Relaxed structures from a DFT study of P substituting for Ni at the Σ5 (210)[001] symmetric tilt grain boundary in fluorite NiSi2

They can include metastable forms and reference structures, such as a clean host or a free molecule. Learned potentials proposed many of the starting structures, and made any amorphous part.

A periodic cell (Ni31PSi64), relaxed in r2SCAN:
96
Lattice="10.7722 0 0 0 10.7722 0 0 0 10.7722" pbc="T T T"
Ni 8.1 2.716 0
Ni 8.1 8.059 -0.001
Si 9.44 1.353 1.35
Si 1.337 4.05 1.348
Si 9.434 4.048 1.349
Si 4.033 4.052 1.349
Si 1.337 6.723 1.347
Si 4.034 6.722 1.35
Si 6.737 6.717 1.35
Si 9.433 6.725 1.349
Si 1.331 9.422 1.349
Si 1.331 1.351 1.35
Si 3.98 1.412 1.406
Si 6.791 1.407 1.406
Si 6.737 4.057 1.351
Si 3.978 9.363 1.403
Si 6.792 9.368 1.405
Si 9.439 9.422 1.351
Ni 2.671 0.001 2.712
Ni 8.102 0.001 2.715
Ni 0 2.7 2.697
Ni 5.385 2.717 2.715
Ni 2.687 5.387 2.696
Ni 8.085 5.387 2.698
Ni -0.001 8.075 2.697
Ni 5.387 8.059 2.713
Si 1.337 1.352 4.045
Si 9.434 1.352 4.047
Si 1.343 4.041 4.039
Si 6.737 4.048 4.047
Si 9.427 4.043 4.04
Si 4.033 4.051 4.045
Si 1.343 6.732 4.039
Si 4.034 6.724 4.045
Si 6.737 6.725 4.046
Si 9.427 6.731 4.04
Si 1.337 9.421 4.046
Si 9.433 9.422 4.045
Si 4.034 1.351 4.052
Si 6.736 1.354 4.053
Si 4.033 9.423 4.051
Si 6.736 9.421 4.053
Ni 5.385 0.001 5.384
Ni 10.771 0.001 5.384
Ni 2.685 2.699 5.383
Ni 8.084 2.7 5.385
Ni 5.385 5.387 5.384
Ni 10.771 5.387 5.384
Ni 2.685 8.074 5.382
Ni 8.084 8.074 5.385
Si 1.336 1.351 6.722
Si 4.033 1.352 6.715
Si 6.736 1.351 6.716
Si 9.432 1.352 6.722
Si 1.342 4.043 6.728
Si 4.032 4.048 6.722
Si 6.735 4.05 6.723
Si 9.426 4.041 6.729
Si 1.342 6.73 6.728
Si 4.032 6.725 6.721
Si 6.736 6.723 6.722
Si 9.426 6.732 6.729
Si 1.335 9.422 6.721
Si 4.033 9.419 6.715
Si 6.736 9.423 6.716
Si 9.432 9.421 6.722
Ni 2.667 0 8.052
Ni 8.098 0 8.056
Ni 5.383 2.715 8.055
Ni 10.77 2.699 8.071
Ni 2.684 5.386 8.069
Ni 8.083 5.386 8.072
Ni 5.384 8.056 8.053
Ni 10.769 8.074 8.07
Si 1.33 1.352 9.417
Si 3.977 1.405 9.363
Si 6.792 1.411 9.365
Si 9.438 1.351 9.419
Si 1.336 4.048 9.419
Si 9.433 4.05 9.42
Si 4.032 4.057 9.418
Si 6.735 4.052 9.418
Si 1.336 6.725 9.418
Si 4.033 6.716 9.416
Si 6.737 6.721 9.419
Si 9.432 6.724 9.42
Si 1.329 9.421 9.418
Si 3.978 9.367 9.362
Si 6.789 9.362 9.362
Si 9.438 9.422 9.417
P 5.385 0.001 10.77
Ni 10.771 0.001 10.77
Ni 2.669 2.714 10.768
Ni 5.385 5.387 10.77
Ni 10.771 5.387 10.77
Ni 2.67 8.058 10.768

A periodic cell (Ni83PSi168), relaxed in r2SCAN with the first 42 atoms held:
252
Lattice="10.7722 0 0 5.3861 12.0437 0 0 0 25.7388" pbc="T T T"
Si 12.147 4.046 0.102
Si 4.014 4.057 0.12
Ni 2.696 5.966 0.09
Si 9.455 10.068 0.102
Si 12.093 10.079 0.12
Ni 10.775 11.988 0.09
Si 9.263 4.115 0.163
Si 6.57 10.136 0.163
Si 6.797 3.93 0.279
Si 14.876 9.952 0.279
Ni 10.621 0.058 0.409
Ni 7.928 6.08 0.409
Si 1.195 1.73 1.262
Si 4.316 1.717 1.298
Si 9.155 1.817 1.287
Si 12.395 7.739 1.298
Si 6.462 7.84 1.287
Si 9.274 7.751 1.262
Ni 6.696 1.787 1.36
Ni 4.003 7.809 1.36
Ni 10.716 3.628 1.915
Ni 8.023 9.65 1.915
Ni 5.268 3.761 1.99
Ni 13.347 9.783 1.99
Si 3.988 5.501 23.761
Si 6.817 5.533 23.784
Si 9.336 5.643 23.813
Si 12.13 5.596 23.805
Si 12.068 11.523 23.761
Si 9.437 11.618 23.805
Si 14.896 11.555 23.784
Si 6.643 11.665 23.813
Ni 5.478 3.757 24.126
Ni 10.667 3.772 24.136
Ni 7.974 9.794 24.136
Ni 13.557 9.779 24.126
Si 9.615 1.795 24.716
Si 6.922 7.817 24.716
Si 6.573 1.77 24.83
Si 3.88 7.792 24.83
Si 2.765 2.062 25.245
Si 10.844 8.084 25.245
Si 12.139 5.441 2.296
Si 3.981 5.638 2.281
Si 9.445 11.46 2.307
Si 12.058 11.658 2.286
Si 6.718 5.471 2.417
Si 9.37 5.47 2.354
Si 6.675 11.488 2.358
Si 14.799 11.491 2.421
Ni 2.699 1.2 3.009
Ni 10.782 7.225 3.013
Ni 8.146 1.207 3.215
Ni 5.452 7.233 3.216
Si 6.712 2.983 3.589
Si 12.108 2.996 3.639
Si 9.421 9.027 3.633
Si 14.788 9.007 3.598
Si 4.008 3.016 3.685
Si 9.444 3.006 3.724
Si 6.753 9.033 3.721
Si 12.09 9.044 3.692
Ni 2.652 4.856 4.13
Ni 10.734 10.879 4.146
Ni 8.098 4.832 4.189
Ni 5.402 10.849 4.199
Si 1.38 0.571 4.827
Si 4.017 0.593 4.825
Si 9.461 6.597 4.827
Si 12.104 6.617 4.826
Si 6.728 0.564 4.871
Si 9.448 0.557 4.896
Si 4.025 6.592 4.865
Si 6.763 6.588 4.892
Ni 5.377 2.363 5.474
Ni 10.818 2.355 5.483
Ni 8.138 8.396 5.465
Ni 13.453 8.39 5.494
Si 4.021 4.197 5.964
Si 6.736 4.167 5.977
Si 9.447 4.181 5.991
Si 12.134 4.2 5.972
Si 6.752 10.201 6.004
Si 9.451 10.225 5.996
Si 12.099 10.221 5.99
Si 14.818 10.193 5.999
Ni 10.793 5.969 6.635
Ni 8.092 11.99 6.632
Ni 5.371 5.947 6.662
Ni 13.458 11.966 6.673
Si 1.356 1.722 7.25
Si 9.439 1.708 7.239
Si 6.738 7.749 7.201
Si 9.457 7.767 7.223
Si 4.061 1.733 7.272
Si 6.724 1.728 7.276
Si 4.036 7.756 7.287
Si 12.133 7.77 7.295
Ni 8.101 3.547 7.742
Ni 2.693 3.551 7.716
Ni 5.413 9.573 7.768
Ni 10.777 9.594 7.778
Si 6.714 5.272 8.426
Si 9.449 5.325 8.41
Si 12.151 5.342 8.406
Si 6.76 11.366 8.43
Si 9.421 11.372 8.434
Si 4.024 5.309 8.456
Si 12.149 11.339 8.502
Si 14.806 11.322 8.465
Ni 8.082 7.101 8.949
Ni 10.775 1.08 9.035
Ni 5.393 1.081 9.078
Ni 13.471 7.114 9.095
Si 1.36 2.929 9.526
Si 9.444 2.903 9.518
Si 6.774 8.937 9.543
Si 3.994 2.912 9.591
Si 6.761 2.897 9.64
Si 9.396 8.967 9.558
Si 12.114 8.976 9.649
Si 4.074 8.93 9.651
Ni 5.338 4.641 10.196
Ni 10.835 4.723 10.203
Ni 13.505 10.704 10.27
Ni 8.088 10.764 10.252
Si 6.66 6.43 10.661
Si 9.471 6.542 10.721
Si 6.704 0.382 10.946
Si 1.266 0.465 10.921
Si 4.092 0.515 10.901
Si 4.024 6.409 10.95
Si 12.144 6.551 10.911
Si 9.547 0.297 10.956
Ni 8.196 2.149 11.238
Ni 2.598 2.241 11.262
Ni 5.5 8.248 11.285
Ni 10.664 8.322 11.287
Si 9.447 4.014 11.821
Si 6.534 10.216 11.856
Si 12.331 4.242 11.957
Si 9.625 10.327 11.974
P 7.988 5.685 12.303
Si 5.298 3.962 12.371
Si 13.389 9.98 12.393
Ni 13.453 6.08 12.948
Ni 5.414 0.096 12.993
Si 9.589 1.82 13.014
Si 4.062 1.976 12.998
Si 6.709 2.011 12.953
Si 4.007 8 12.981
Si 12.134 7.989 13.004
Si 6.943 7.949 13.079
Si 1.268 2.104 13.156
Si 9.313 8.262 13.192
Ni 5.567 11.964 13.275
Si 6.915 4.411 14.132
Si 14.963 10.329 14.142
Si 9.788 4.222 14.168
Ni 12.173 4.234 14.241
Si 3.766 4.318 14.176
Si 7.021 10.241 14.17
Si 11.841 10.336 14.185
Ni 9.494 10.332 14.252
Ni 8.166 2.495 14.74
Ni 5.429 8.444 14.814
Ni 2.81 2.27 14.863
Ni 10.86 8.268 14.869
Si 4.101 0.415 15.19
Si 6.726 0.642 15.154
Si 9.466 0.584 15.227
Si 12.186 6.416 15.165
Si 4.015 6.624 15.19
Si 1.366 0.556 15.297
Si 6.792 6.612 15.302
Si 9.384 6.556 15.307
Ni 5.352 4.831 15.899
Ni 13.443 10.88 15.879
Ni 10.746 4.828 16.125
Ni 8.014 10.846 16.11
Si 1.379 3.036 16.48
Si 6.745 3.046 16.501
Si 9.444 9.065 16.489
Si 14.808 9.079 16.526
Si 4.069 3.008 16.568
Si 9.417 3.039 16.596
Si 6.716 9.044 16.622
Si 12.137 9.044 16.556
Ni 5.438 1.183 17.011
Ni 13.503 7.218 17.02
Ni 10.742 1.196 17.055
Ni 8.065 7.236 17.139
Si 4.042 5.437 17.717
Si 6.698 5.452 17.706
Si 9.446 11.488 17.749
Si 12.134 11.46 17.705
Si 14.772 11.472 17.708
Si 9.401 5.466 17.782
Si 12.145 5.473 17.771
Si 6.694 11.488 17.777
Ni 2.701 3.651 18.366
Ni 8.025 3.658 18.366
Ni 5.327 9.683 18.378
Ni 10.791 9.682 18.362
Si 1.334 1.847 18.864
Si 4.064 1.822 18.859
Si 6.713 1.818 18.869
Si 9.401 1.837 18.873
Si 4.018 7.839 18.874
Si 12.134 7.849 18.865
Si 6.7 7.867 18.908
Si 9.432 7.884 18.898
Ni 8.063 0.044 19.513
Ni 2.7 0.076 19.539
Ni 5.365 6.062 19.511
Ni 10.782 6.096 19.554
Si 6.707 4.275 20.139
Si 9.415 4.301 20.118
Si 6.725 10.325 20.121
Si 9.424 10.304 20.15
Si 14.78 10.302 20.145
Si 4.024 4.261 20.166
Si 12.116 4.279 20.155
Si 12.108 10.289 20.164
Ni 5.379 2.43 20.645
Ni 10.744 2.461 20.626
Ni 8.055 8.491 20.646
Ni 13.456 8.452 20.646
Si 1.35 0.71 21.335
Si 6.729 0.652 21.311
Si 9.402 0.671 21.3
Si 4.031 6.671 21.314
Si 6.711 6.692 21.3
Si 9.427 6.733 21.341
Si 4.01 0.685 21.37
Si 12.093 6.705 21.378
Ni 8.074 4.933 21.9
Ni 10.759 10.93 21.948
Ni 5.381 10.957 21.9
Ni 2.679 4.905 21.952
Si 6.747 3.063 22.427
Si 9.395 3.103 22.411
Si 6.699 9.128 22.418
Si 14.827 9.086 22.428
Si 4.043 3.053 22.512
Si 12.079 3.089 22.508
Si 9.389 9.115 22.516
Si 12.12 9.078 22.513
Ni 2.655 1.312 23.136
Ni 8.071 1.272 23.112
Ni 5.377 7.292 23.111
Ni 10.735 7.334 23.138

A periodic cell (Ni83PSi168), relaxed in r2SCAN with the first 42 atoms held:
252
Lattice="10.7722 0 0 5.3861 12.0437 0 0 0 25.7388" pbc="T T T"
Si 12.147 4.046 0.102
Si 4.014 4.057 0.12
Ni 2.696 5.966 0.09
Si 9.455 10.068 0.102
Si 12.093 10.079 0.12
Ni 10.775 11.988 0.09
Si 9.263 4.115 0.163
Si 6.57 10.136 0.163
Si 6.797 3.93 0.279
Si 14.876 9.952 0.279
Ni 10.621 0.058 0.409
Ni 7.928 6.08 0.409
Si 1.195 1.73 1.262
Si 4.316 1.717 1.298
Si 9.155 1.817 1.287
Si 12.395 7.739 1.298
Si 6.462 7.84 1.287
Si 9.274 7.751 1.262
Ni 6.696 1.787 1.36
Ni 4.003 7.809 1.36
Ni 10.716 3.628 1.915
Ni 8.023 9.65 1.915
Ni 5.268 3.761 1.99
Ni 13.347 9.783 1.99
Si 3.988 5.501 23.761
Si 6.817 5.533 23.784
Si 9.336 5.643 23.813
Si 12.13 5.596 23.805
Si 12.068 11.523 23.761
Si 9.437 11.618 23.805
Si 14.896 11.555 23.784
Si 6.643 11.665 23.813
Ni 5.478 3.757 24.126
Ni 10.667 3.772 24.136
Ni 7.974 9.794 24.136
Ni 13.557 9.779 24.126
Si 9.615 1.795 24.716
Si 6.922 7.817 24.716
Si 6.573 1.77 24.83
Si 3.88 7.792 24.83
Si 2.765 2.062 25.245
Si 10.844 8.084 25.245
Si 12.135 5.447 2.302
Si 3.984 5.642 2.288
Si 9.443 11.466 2.31
Si 12.063 11.665 2.29
Si 6.718 5.476 2.422
Si 9.371 5.475 2.356
Si 6.68 11.497 2.353
Si 14.794 11.501 2.417
Ni 2.699 1.214 3.009
Ni 10.778 7.236 3.014
Ni 8.149 1.226 3.22
Ni 5.455 7.243 3.219
Si 6.715 3.003 3.596
Si 12.111 3.013 3.644
Si 9.418 9.04 3.638
Si 14.796 9.022 3.596
Si 4.006 3.035 3.688
Si 9.449 3.025 3.735
Si 6.75 9.049 3.725
Si 12.089 9.057 3.694
Ni 2.652 4.871 4.136
Ni 8.101 4.85 4.196
Ni 5.405 10.875 4.184
Ni 10.734 10.894 4.151
Si 1.378 0.6 4.828
Si 4.022 0.62 4.825
Si 9.459 6.623 4.832
Si 12.108 6.639 4.825
Si 6.725 0.591 4.871
Si 9.466 0.593 4.898
Si 4.03 6.603 4.867
Si 6.766 6.606 4.898
Ni 5.376 2.395 5.479
Ni 10.834 2.397 5.504
Ni 8.128 8.422 5.482
Ni 13.465 8.411 5.493
Si 4.021 4.227 5.978
Si 6.742 4.199 5.998
Si 9.446 4.215 6.005
Si 12.153 4.236 5.997
Si 6.75 10.244 5.995
Si 14.822 10.231 5.981
Si 9.449 10.255 6
Si 12.114 10.252 5.983
Ni 10.797 6.008 6.634
Ni 8.093 12.035 6.632
Ni 5.378 5.963 6.657
Ni 13.469 12.008 6.664
Si 9.438 1.765 7.25
Si 6.721 7.764 7.221
Si 9.466 7.805 7.227
Si 1.379 1.787 7.273
Si 4.058 1.791 7.278
Si 6.742 1.777 7.262
Si 4.056 7.767 7.277
Si 12.143 7.802 7.293
Ni 2.72 3.626 7.776
Ni 8.1 3.591 7.763
Ni 5.406 9.624 7.753
Ni 10.797 9.638 7.771
Si 9.445 5.371 8.407
Si 12.123 5.387 8.425
Si 6.776 11.421 8.429
Si 9.46 11.442 8.41
Si 4.096 5.375 8.518
Si 6.714 5.36 8.49
Si 12.143 11.411 8.482
Si 14.794 11.388 8.464
Ni 10.778 1.117 9.033
Ni 8.086 7.157 8.951
Ni 5.413 1.153 9.053
Ni 13.496 7.157 9.109
Si 6.912 9.046 9.44
Si 14.718 9.063 9.524
Si 9.443 2.942 9.57
Si 1.348 2.995 9.572
Si 4.061 2.994 9.625
Si 6.759 2.962 9.628
Si 9.437 9.007 9.55
Si 12.106 9.031 9.641
Ni 10.772 4.741 10.24
Ni 8.18 10.855 10.24
Ni 5.42 4.742 10.331
Ni 13.451 10.796 10.277
Si 9.415 6.561 10.698
Si 12.051 6.557 10.778
Si 9.495 0.428 10.939
Si 6.697 0.456 10.95
Si 1.275 0.586 10.876
Si 4.146 0.562 10.904
Si 3.667 6.036 11.152
P 5.48 8.768 11.153
Ni 2.646 2.299 11.265
Ni 8.147 2.26 11.277
Si 7.163 5.905 11.296
Ni 10.687 8.294 11.268
Si 9.018 4.372 11.797
Si 12.5 4.404 11.938
Si 6.694 10.494 11.918
Si 9.634 10.281 11.976
Si 5.31 3.899 12.418
Si 13.402 9.892 12.357
Si 3.982 7.852 12.847
Si 6.964 7.724 12.878
Ni 5.408 0.043 13.025
Si 4.068 1.924 13.023
Si 9.545 1.932 13.038
Si 6.709 1.958 13.005
Si 12.115 7.909 13.029
Si 1.316 2.115 13.141
Si 9.342 8.088 13.164
Ni 0.119 0.051 13.347
Ni 13.473 6.076 13.436
Ni 8.255 5.836 13.623
Si 9.762 4.124 14.129
Si 14.974 10.296 14.101
Ni 12.115 4.145 14.216
Si 6.83 4.215 14.244
Si 6.983 10.184 14.178
Ni 9.435 10.223 14.223
Si 11.844 10.268 14.159
Si 3.812 4.238 14.264
Ni 5.487 8.365 14.625
Ni 8.123 2.356 14.822
Ni 2.826 2.227 14.889
Ni 10.866 8.274 14.894
Si 4.091 0.336 15.175
Si 6.726 0.526 15.181
Si 9.471 0.524 15.237
Si 1.364 0.526 15.308
Si 12.133 6.399 15.281
Si 4.064 6.6 15.256
Si 6.784 6.551 15.292
Si 9.472 6.553 15.406
Ni 13.468 10.787 15.879
Ni 5.377 4.789 15.97
Ni 10.723 4.758 16.128
Ni 8.001 10.795 16.101
Si 4.066 8.983 16.434
Si 1.368 2.982 16.486
Si 6.709 8.97 16.549
Si 9.43 9.028 16.496
Si 4.07 2.964 16.602
Si 6.743 2.983 16.558
Si 9.401 2.979 16.618
Si 12.158 8.987 16.573
Ni 5.428 1.12 17.012
Ni 10.747 1.152 17.079
Ni 8.05 7.189 17.134
Ni 13.517 7.17 17.072
Si 4.043 5.391 17.745
Si 12.144 11.402 17.696
Si 14.775 11.425 17.697
Si 6.713 5.41 17.751
Si 9.387 5.413 17.79
Si 12.146 5.416 17.768
Si 6.694 11.441 17.773
Si 9.431 11.436 17.751
Ni 5.325 9.618 18.314
Ni 2.702 3.606 18.381
Ni 8.026 3.61 18.398
Ni 10.785 9.639 18.364
Si 1.33 1.809 18.877
Si 4.06 1.772 18.87
Si 6.706 1.768 18.88
Si 9.407 1.792 18.889
Si 4.018 7.806 18.9
Si 6.701 7.826 18.904
Si 9.42 7.848 18.897
Si 12.141 7.817 18.881
Ni 2.692 0.035 19.543
Ni 8.062 0.002 19.508
Ni 5.366 6.032 19.535
Ni 10.779 6.064 19.542
Si 9.417 4.272 20.132
Si 6.714 10.283 20.095
Si 14.787 10.26 20.113
Si 4.022 4.231 20.178
Si 6.705 4.246 20.155
Si 12.116 4.251 20.161
Si 9.426 10.275 20.155
Si 12.1 10.258 20.17
Ni 10.746 2.436 20.638
Ni 8.05 8.467 20.647
Ni 5.375 2.398 20.651
Ni 13.454 8.435 20.664
Si 6.733 0.626 21.312
Si 9.398 0.648 21.298
Si 1.35 0.687 21.338
Si 4.03 6.658 21.322
Si 6.712 6.676 21.311
Si 9.427 6.714 21.338
Si 4.001 0.661 21.373
Si 12.088 6.688 21.374
Ni 8.076 4.918 21.908
Ni 5.377 10.933 21.878
Ni 2.676 4.894 21.956
Ni 10.755 10.918 21.953
Si 6.744 3.048 22.431
Si 9.397 3.089 22.416
Si 6.701 9.117 22.417
Si 14.825 9.076 22.432
Si 4.042 3.041 22.516
Si 12.077 3.078 22.514
Si 9.384 9.106 22.517
Si 12.121 9.07 22.518
Ni 2.653 1.306 23.138
Ni 8.071 1.264 23.112
Ni 5.377 7.287 23.116
Ni 10.733 7.33 23.135

A periodic cell (Ni83PSi168), relaxed in r2SCAN with the first 42 atoms held:
252
Lattice="10.7722 0 0 5.3861 12.0437 0 0 0 25.7388" pbc="T T T"
Si 12.147 4.046 0.102
Si 4.014 4.057 0.12
Ni 2.696 5.966 0.09
Si 9.455 10.068 0.102
Si 12.093 10.079 0.12
Ni 10.775 11.988 0.09
Si 9.263 4.115 0.163
Si 6.57 10.136 0.163
Si 6.797 3.93 0.279
Si 14.876 9.952 0.279
Ni 10.621 0.058 0.409
Ni 7.928 6.08 0.409
Si 1.195 1.73 1.262
Si 4.316 1.717 1.298
Si 9.155 1.817 1.287
Si 12.395 7.739 1.298
Si 6.462 7.84 1.287
Si 9.274 7.751 1.262
Ni 6.696 1.787 1.36
Ni 4.003 7.809 1.36
Ni 10.716 3.628 1.915
Ni 8.023 9.65 1.915
Ni 5.268 3.761 1.99
Ni 13.347 9.783 1.99
Si 3.988 5.501 23.761
Si 6.817 5.533 23.784
Si 9.336 5.643 23.813
Si 12.13 5.596 23.805
Si 12.068 11.523 23.761
Si 9.437 11.618 23.805
Si 14.896 11.555 23.784
Si 6.643 11.665 23.813
Ni 5.478 3.757 24.126
Ni 10.667 3.772 24.136
Ni 7.974 9.794 24.136
Ni 13.557 9.779 24.126
Si 9.615 1.795 24.716
Si 6.922 7.817 24.716
Si 6.573 1.77 24.83
Si 3.88 7.792 24.83
Si 2.765 2.062 25.245
Si 10.844 8.084 25.245
Si 12.136 5.445 2.302
Si 3.98 5.639 2.288
Si 9.442 11.467 2.303
Si 12.061 11.662 2.288
Si 6.717 5.473 2.421
Si 9.368 5.471 2.356
Si 6.675 11.494 2.355
Si 14.796 11.496 2.419
Ni 2.697 1.209 3.012
Ni 10.775 7.229 3.01
Ni 8.149 1.216 3.219
Ni 5.454 7.238 3.217
Si 6.712 2.991 3.594
Si 12.107 3.006 3.646
Si 9.415 9.03 3.644
Si 14.79 9.013 3.595
Si 4.004 3.029 3.687
Si 9.447 3.016 3.733
Si 6.752 9.038 3.73
Si 12.082 9.05 3.687
Ni 2.649 4.866 4.14
Ni 10.73 10.889 4.139
Ni 8.097 4.839 4.194
Ni 5.402 10.862 4.193
Si 1.377 0.585 4.828
Si 4.018 0.607 4.827
Si 9.455 6.607 4.83
Si 12.094 6.627 4.827
Si 6.722 0.579 4.869
Si 9.454 0.576 4.901
Si 4.025 6.602 4.866
Si 6.762 6.596 4.897
Ni 5.373 2.381 5.48
Ni 10.826 2.377 5.5
Ni 8.132 8.4 5.494
Ni 13.445 8.402 5.482
Si 4.016 4.212 5.979
Si 6.737 4.184 5.991
Si 9.443 4.197 6.003
Si 12.138 4.222 5.991
Si 6.75 10.22 5.999
Si 9.446 10.243 5.99
Si 12.096 10.239 5.98
Si 14.808 10.208 5.986
Ni 10.782 5.989 6.637
Ni 8.092 12.011 6.635
Ni 5.373 5.961 6.662
Ni 13.454 11.987 6.67
Si 9.435 1.729 7.248
Si 6.735 7.753 7.232
Si 1.365 1.744 7.26
Si 4.054 1.765 7.279
Si 6.725 1.754 7.275
Si 4.028 7.77 7.27
Si 9.446 7.778 7.259
Si 12.125 7.791 7.284
Ni 5.397 9.586 7.743
Ni 2.698 3.591 7.763
Ni 8.101 3.569 7.758
Ni 10.776 9.623 7.761
Si 9.439 5.365 8.424
Si 12.119 5.375 8.424
Si 6.744 11.372 8.41
Si 9.428 11.402 8.431
Si 4.058 5.347 8.483
Si 6.724 5.324 8.451
Si 14.795 11.338 8.464
Si 12.136 11.373 8.491
Ni 10.769 1.079 9.041
Ni 8.073 7.127 9.02
Ni 5.391 1.126 9.084
Ni 13.465 7.14 9.08
Si 1.318 2.948 9.52
Si 9.451 2.919 9.539
Si 6.744 8.948 9.525
Si 9.404 8.993 9.542
Si 6.78 2.932 9.64
Si 4.027 2.976 9.63
Si 4.056 8.965 9.618
Si 12.094 8.999 9.627
Ni 5.415 4.715 10.247
Ni 10.778 4.758 10.237
Ni 8.076 10.782 10.232
Ni 13.479 10.738 10.26
Si 6.722 0.444 10.933
Si 1.268 0.473 10.902
Si 4.069 0.539 10.886
Si 4.015 6.447 10.938
Si 6.8 6.415 10.93
Si 9.312 6.51 10.904
Si 12.169 6.559 10.9
Si 9.508 0.358 10.973
Ni 5.458 8.264 11.239
Ni 2.582 2.305 11.279
Ni 8.212 2.265 11.291
Ni 10.655 8.279 11.251
Si 6.543 10.202 11.816
Si 9.276 4.241 11.869
Si 12.292 4.258 11.852
Si 9.561 10.281 11.952
Si 5.437 3.927 12.309
Si 13.372 9.984 12.365
Ni 5.335 0.076 12.939
Si 6.707 1.949 12.976
Si 4.072 2.001 12.99
Si 4.025 8.037 12.972
Si 6.831 7.969 13.024
Si 12.126 8.007 12.979
Si 1.224 1.893 13.059
Si 9.613 1.918 13.056
Si 9.35 8.148 13.149
Ni 13.502 6.118 13.153
Ni 5.533 11.865 13.158
Ni 8.144 6.072 13.275
Si 3.988 4.353 14.132
Si 7.025 10.214 14.137
Si 14.93 10.312 14.138
Si 11.827 10.376 14.148
Si 6.85 4.325 14.152
Si 9.375 4.268 14.2
P 12.256 4.342 14.155
Ni 9.435 10.284 14.219
Ni 8.103 2.393 14.795
Ni 2.685 2.454 14.793
Ni 5.432 8.457 14.806
Ni 10.877 8.347 14.857
Si 4.064 0.458 15.114
Si 1.315 0.581 15.233
Si 6.689 0.592 15.192
Si 9.473 0.553 15.221
Si 4.062 6.646 15.217
Si 6.762 6.62 15.244
Si 12.203 6.608 15.246
Si 9.46 6.602 15.258
Ni 5.394 4.825 15.908
Ni 10.832 4.774 15.88
Ni 13.446 10.862 15.887
Ni 7.993 10.92 16.065
Si 4.035 3.024 16.55
Si 6.731 3.02 16.537
Si 9.431 9.125 16.463
Si 14.814 9.068 16.53
Si 1.358 2.969 16.617
Si 9.437 3.011 16.574
Si 6.737 9.065 16.596
Si 12.152 9.051 16.575
Ni 5.369 1.189 16.991
Ni 8.1 7.22 17.036
Ni 13.517 7.194 17.042
Ni 10.744 1.169 17.077
Si 4.065 5.421 17.723
Si 9.456 5.448 17.686
Si 12.14 5.433 17.713
Si 6.727 5.458 17.71
Si 12.11 11.472 17.697
Si 14.774 11.455 17.715
Si 6.699 11.471 17.791
Si 9.419 11.486 17.753
Ni 8.074 3.672 18.337
Ni 2.704 3.644 18.389
Ni 5.345 9.657 18.372
Ni 10.776 9.682 18.355
Si 6.713 1.827 18.846
Si 1.337 1.82 18.908
Si 4.052 1.811 18.873
Si 9.406 1.827 18.885
Si 4.028 7.83 18.89
Si 6.732 7.841 18.868
Si 9.424 7.87 18.861
Si 12.134 7.85 18.862
Ni 8.049 0.045 19.5
Ni 5.382 6.053 19.51
Ni 10.784 6.072 19.488
Ni 2.696 0.06 19.559
Si 6.734 4.274 20.126
Si 9.424 4.296 20.118
Si 6.723 10.311 20.127
Si 14.783 10.296 20.133
Si 4.031 4.26 20.174
Si 12.119 4.274 20.168
Si 9.426 10.295 20.154
Si 12.098 10.286 20.163
Ni 5.397 2.431 20.631
Ni 10.747 2.451 20.638
Ni 8.059 8.473 20.626
Ni 13.452 8.453 20.645
Si 6.729 0.646 21.314
Si 9.395 0.664 21.299
Si 4.039 6.671 21.308
Si 6.715 6.685 21.304
Si 9.435 6.718 21.313
Si 12.088 6.697 21.349
Si 1.347 0.697 21.355
Si 4.019 0.685 21.371
Ni 8.08 4.929 21.902
Ni 5.372 10.947 21.9
Ni 2.68 4.91 21.955
Ni 10.756 10.928 21.953
Si 6.752 3.061 22.428
Si 9.395 3.099 22.414
Si 6.703 9.118 22.411
Si 14.823 9.079 22.43
Si 4.048 3.054 22.506
Si 12.084 3.089 22.516
Si 9.388 9.109 22.51
Si 12.12 9.076 22.51
Ni 2.661 1.312 23.137
Ni 8.07 1.268 23.115
Ni 5.377 7.29 23.112
Ni 10.736 7.328 23.122
